Relaxed structures from a DFT study of these cases:
- a 2-atom Sb cluster on graphene
- a single Sb adatom on graphene
- a 3-atom Sb cluster on graphene
- a 4-atom Sb cluster on graphene
- a 5-atom Sb cluster on graphene
- a 6-atom Sb cluster on graphene

They can include metastable forms and reference structures, such as a clean host or a free molecule. Learned potentials proposed many of the starting structures, and made any amorphous part.

A slab (C50Sb6), relaxed in r2SCAN+rVV10:
56
Lattice="12.2745 0 0 6.1372 10.63 0 0 0 18.5" pbc="T T F"
C 0 0 2.012
C 2.455 0 1.976
C 4.91 0 1.956
C 7.365 0 1.975
C 9.819 0 2.01
C 1.227 0.709 1.998
C 3.682 0.709 1.967
C 6.137 0.709 1.971
C 8.592 0.709 2
C 11.047 0.709 2.019
C 1.227 2.126 1.997
C 3.682 2.126 1.98
C 6.137 2.126 1.993
C 8.592 2.126 2.016
C 11.047 2.126 2.023
C 2.454 2.835 1.987
C 4.91 2.835 1.991
C 7.364 2.834 2.013
C 9.82 2.835 2.026
C 12.275 2.835 2.016
C 2.455 4.252 1.998
C 4.91 4.252 2.006
C 7.365 4.252 2.022
C 9.82 4.252 2.026
C 12.275 4.252 2.017
C 3.682 4.961 2.005
C 6.137 4.96 2.018
C 8.592 4.961 2.024
C 11.047 4.961 2.02
C 13.502 4.961 2.008
C 3.682 6.378 2.012
C 6.137 6.378 2.02
C 8.593 6.378 2.013
C 11.047 6.378 2.002
C 13.502 6.378 2.002
C 4.91 7.086 2.017
C 7.365 7.086 2.013
C 9.82 7.087 1.995
C 12.275 7.087 1.989
C 14.729 7.087 2.002
C 4.91 8.504 2.016
C 7.364 8.504 2.003
C 9.82 8.504 1.969
C 12.275 8.504 1.963
C 14.73 8.504 1.992
C 6.137 9.213 2.013
C 8.592 9.212 1.978
C 11.048 9.212 1.954
C 13.502 9.212 1.968
C 15.957 9.213 2.007
Sb 9.909 9.823 5.396
Sb 3.401 2.95 5.528
Sb 13.689 9.8 5.556
Sb 1.637 1.08 6.196
Sb 11.983 7.873 6.22
Sb 5.424 1.01 6.462

A slab (C50Sb6), relaxed in r2SCAN+rVV10:
56
Lattice="12.2745 0 0 6.1372 10.63 0 0 0 18.5" pbc="T T F"
C 0 0 1.996
C 2.455 0 2.003
C 4.91 0 2.019
C 7.365 0 2.021
C 9.819 0 2.007
C 1.228 0.709 1.984
C 3.682 0.709 2.005
C 6.137 0.709 2.019
C 8.592 0.709 2.01
C 11.047 0.709 1.987
C 1.228 2.126 1.963
C 3.682 2.126 1.992
C 6.137 2.126 2.013
C 8.592 2.126 1.998
C 11.047 2.126 1.966
C 2.456 2.835 1.966
C 4.91 2.835 2.004
C 7.365 2.835 2.007
C 9.819 2.835 1.974
C 12.274 2.835 1.957
C 2.456 4.252 1.968
C 4.91 4.252 2.003
C 7.365 4.252 2.007
C 9.819 4.252 1.975
C 12.274 4.252 1.959
C 3.682 4.96 1.992
C 6.137 4.961 2.013
C 8.592 4.96 1.999
C 11.046 4.96 1.969
C 13.502 4.96 1.968
C 3.682 6.378 2.007
C 6.137 6.378 2.018
C 8.592 6.378 2.01
C 11.047 6.378 1.99
C 13.502 6.378 1.993
C 4.91 7.086 2.018
C 7.365 7.087 2.02
C 9.82 7.086 2.007
C 12.274 7.086 2.002
C 14.729 7.086 2.009
C 4.91 8.504 2.019
C 7.365 8.504 2.018
C 9.82 8.504 2.018
C 12.274 8.504 2.019
C 14.73 8.504 2.02
C 6.137 9.213 2.015
C 8.592 9.213 2.016
C 11.047 9.213 2.02
C 13.502 9.213 2.022
C 15.957 9.213 2.018
Sb 1.538 1.934 5.585
Sb 10.916 2.128 5.606
Sb 14.001 4.783 5.609
Sb 11.106 4.977 5.627
Sb 13.918 3.337 8.075
Sb 11.028 3.533 8.094

A slab (C50Sb6), relaxed in r2SCAN+rVV10:
56
Lattice="12.2745 0 0 6.1372 10.63 0 0 0 18.5" pbc="T T F"
C 0 0 2.011
C 2.455 0 2.014
C 4.91 0 2.014
C 7.365 0 2.011
C 9.82 0 2.007
C 1.227 0.709 2.012
C 3.682 0.709 2.009
C 6.137 0.709 2.012
C 8.592 0.709 2.013
C 11.047 0.709 2.013
C 1.228 2.126 2.003
C 3.683 2.126 1.992
C 6.137 2.126 2.003
C 8.592 2.126 2.018
C 11.047 2.126 2.018
C 2.455 2.835 1.984
C 4.91 2.834 1.984
C 7.364 2.834 2.011
C 9.82 2.835 2.021
C 12.275 2.835 2.01
C 2.455 4.252 1.965
C 4.91 4.252 1.966
C 7.365 4.252 2.005
C 9.82 4.252 2.021
C 12.275 4.252 2.004
C 3.682 4.961 1.953
C 6.137 4.96 1.982
C 8.592 4.961 2.016
C 11.047 4.961 2.016
C 13.502 4.96 1.981
C 3.682 6.378 1.953
C 6.137 6.378 1.98
C 8.592 6.378 2.016
C 11.047 6.378 2.016
C 13.502 6.378 1.981
C 4.91 7.087 1.964
C 7.365 7.087 2.003
C 9.82 7.087 2.021
C 12.275 7.087 2.004
C 14.73 7.087 1.964
C 4.91 8.504 1.981
C 7.365 8.504 2.009
C 9.82 8.504 2.021
C 12.275 8.504 2.009
C 14.73 8.504 1.981
C 6.137 9.213 2.001
C 8.592 9.213 2.018
C 11.047 9.213 2.018
C 13.502 9.213 2.001
C 15.957 9.213 1.989
Sb 5.077 4.199 5.625
Sb 14.498 4.298 5.625
Sb 5.176 7.1 5.616
Sb 14.597 7.199 5.618
Sb 3.651 4.259 8.102
Sb 16.026 7.154 8.094

A slab (C50Sb6), relaxed in PBEsol:
56
Lattice="12.294 0 0 6.147 10.6469 0 0 0 18.5294" pbc="T T F"
C 0 0 2.014
C 2.459 0 2.011
C 4.918 0 2.007
C 7.376 0 2.003
C 9.834 0 2.01
C 1.229 0.71 2.011
C 3.689 0.71 2.007
C 6.147 0.71 2.003
C 8.606 0.71 2.005
C 11.064 0.709 2.012
C 1.229 2.129 2.005
C 3.688 2.129 2
C 6.148 2.13 1.999
C 8.606 2.13 2.001
C 11.065 2.128 2.008
C 2.458 2.84 1.998
C 4.918 2.839 1.996
C 7.377 2.839 1.994
C 9.836 2.839 2.003
C 12.293 2.839 2.003
C 4.918 4.258 1.997
C 7.377 4.258 1.998
C 9.835 4.259 2.001
C 12.294 4.259 1.997
C 14.752 4.26 1.991
C 3.688 4.969 1.994
C 6.147 4.969 2.001
C 8.607 4.969 2.001
C 11.065 4.969 2
C 13.522 4.969 1.991
C 3.688 6.388 1.998
C 6.148 6.388 2.006
C 8.606 6.388 2.007
C 11.065 6.388 2.001
C 13.523 6.388 1.988
C 4.918 7.097 2.006
C 7.377 7.099 2.01
C 9.835 7.098 2.007
C 12.294 7.098 1.997
C 14.752 7.098 1.995
C 4.917 8.517 2.011
C 7.377 8.518 2.014
C 9.836 8.517 2.01
C 12.294 8.517 2.002
C 14.752 8.518 2.001
C 6.147 9.227 2.015
C 8.607 9.227 2.014
C 11.065 9.228 2.008
C 13.523 9.228 2.002
C 15.982 9.227 2.008
Sb 3.788 3.765 5.508
Sb 7.398 4.773 5.687
Sb 14.682 7.243 5.703
Sb 6.296 2.468 6.345
Sb 13.528 4.962 6.357
Sb 4.866 5.946 6.61

A slab (C50Sb6), relaxed in rev-vdW-DF2:
56
Lattice="12.3195 0 0 6.1598 10.669 0 0 0 18.5679" pbc="T T F"
C 0 0.001 2.035
C 2.464 0 2.028
C 4.928 0 2.019
C 7.392 0 2.015
C 9.856 0.001 2.027
C 1.232 0.712 2.028
C 3.696 0.711 2.015
C 6.16 0.71 2.011
C 8.624 0.711 2.019
C 11.088 0.713 2.032
C 1.232 2.134 2.012
C 3.697 2.134 1.992
C 6.161 2.133 1.994
C 8.623 2.133 2.01
C 11.087 2.135 2.026
C 2.465 2.845 1.989
C 4.929 2.845 1.98
C 7.392 2.844 1.989
C 9.855 2.845 2.016
C 12.32 2.846 2.016
C 2.463 4.268 1.973
C 4.928 4.268 1.974
C 7.392 4.266 1.985
C 9.856 4.268 2.009
C 12.319 4.268 2.004
C 3.695 4.98 1.971
C 6.16 4.979 1.985
C 8.624 4.978 1.999
C 11.088 4.979 2.01
C 13.551 4.98 1.982
C 3.696 6.402 1.982
C 6.159 6.401 2.001
C 8.624 6.401 2.012
C 11.088 6.402 2.012
C 13.55 6.401 1.979
C 4.927 7.113 2.002
C 7.391 7.112 2.017
C 9.855 7.112 2.021
C 12.319 7.113 2.002
C 14.782 7.113 1.982
C 4.928 8.536 2.02
C 7.391 8.534 2.031
C 9.855 8.535 2.029
C 12.32 8.536 2.013
C 14.783 8.536 1.999
C 6.16 9.247 2.033
C 8.623 9.246 2.033
C 11.087 9.246 2.025
C 13.552 9.246 2.009
C 16.015 9.247 2.017
Sb 3.786 3.765 5.367
Sb 7.446 4.788 5.552
Sb 14.686 7.29 5.561
Sb 6.341 2.444 6.168
Sb 13.502 4.985 6.173
Sb 4.871 5.964 6.479

A slab (C50Sb6), relaxed in PBEsol:
56
Lattice="12.294 0 0 6.147 10.6469 0 0 0 18.5294" pbc="T T F"
C 0 0 2.003
C 2.459 0 2.003
C 4.918 0 2.007
C 7.376 0 2.009
C 9.835 0 2.007
C 1.23 0.71 1.996
C 3.688 0.71 2.002
C 6.147 0.71 2.006
C 8.606 0.71 2.006
C 11.064 0.71 2
C 1.23 2.13 1.991
C 3.688 2.13 1.997
C 6.147 2.129 2.004
C 8.606 2.13 2.001
C 11.064 2.13 1.995
C 2.46 2.839 1.989
C 4.918 2.839 2.001
C 7.376 2.839 2.002
C 9.835 2.84 1.994
C 12.294 2.839 1.993
C 2.46 4.258 1.994
C 4.918 4.259 2.003
C 7.376 4.259 2.003
C 9.835 4.259 1.994
C 12.294 4.258 1.994
C 3.688 4.968 2.003
C 6.147 4.969 2.006
C 8.606 4.968 2.001
C 11.064 4.968 1.995
C 13.524 4.968 1.997
C 3.688 6.388 2.009
C 6.147 6.388 2.009
C 8.606 6.388 2.006
C 11.064 6.388 2
C 13.524 6.388 2.004
C 4.918 7.098 2.011
C 7.376 7.098 2.009
C 9.835 7.098 2.005
C 12.294 7.098 2.006
C 14.753 7.098 2.01
C 4.918 8.518 2.011
C 7.376 8.518 2.009
C 9.835 8.518 2.007
C 12.294 8.518 2.009
C 14.753 8.518 2.012
C 6.147 9.227 2.009
C 8.606 9.227 2.007
C 11.065 9.227 2.008
C 13.523 9.227 2.011
C 15.982 9.227 2.011
Sb 1.501 1.995 5.699
Sb 10.911 2.183 5.714
Sb 13.977 4.837 5.701
Sb 11.093 5.025 5.729
Sb 13.91 3.409 8.173
Sb 11.022 3.589 8.194

A slab (C50Sb6), relaxed in rev-vdW-DF2:
56
Lattice="12.3195 0 0 6.1598 10.669 0 0 0 18.5679" pbc="T T F"
C 0 0 2.003
C 2.464 0 2.01
C 4.928 0 2.026
C 7.392 0 2.028
C 9.855 0 2.014
C 1.232 0.711 1.991
C 3.696 0.711 2.012
C 6.16 0.711 2.026
C 8.624 0.711 2.017
C 11.087 0.711 1.995
C 1.232 2.134 1.97
C 3.696 2.134 1.998
C 6.16 2.134 2.02
C 8.624 2.134 2.004
C 11.087 2.134 1.975
C 2.465 2.845 1.973
C 4.928 2.845 2.011
C 7.392 2.845 2.014
C 9.855 2.845 1.981
C 12.32 2.845 1.964
C 2.465 4.267 1.975
C 4.928 4.268 2.01
C 7.392 4.268 2.015
C 9.855 4.267 1.982
C 12.319 4.267 1.966
C 3.696 4.979 1.999
C 6.16 4.979 2.02
C 8.624 4.979 2.006
C 11.087 4.979 1.978
C 13.552 4.979 1.975
C 3.696 6.401 2.014
C 6.16 6.401 2.026
C 8.624 6.401 2.018
C 11.087 6.401 1.998
C 13.552 6.401 1.999
C 4.928 7.113 2.026
C 7.392 7.113 2.027
C 9.855 7.112 2.015
C 12.319 7.112 2.009
C 14.784 7.112 2.015
C 4.928 8.535 2.027
C 7.392 8.535 2.026
C 9.856 8.535 2.025
C 12.319 8.535 2.026
C 14.783 8.535 2.027
C 6.16 9.247 2.022
C 8.624 9.247 2.023
C 11.088 9.246 2.028
C 13.552 9.246 2.029
C 16.015 9.247 2.025
Sb 1.531 1.965 5.604
Sb 10.928 2.137 5.623
Sb 14.018 4.841 5.624
Sb 11.096 5.014 5.642
Sb 13.947 3.384 8.111
Sb 11.031 3.558 8.129
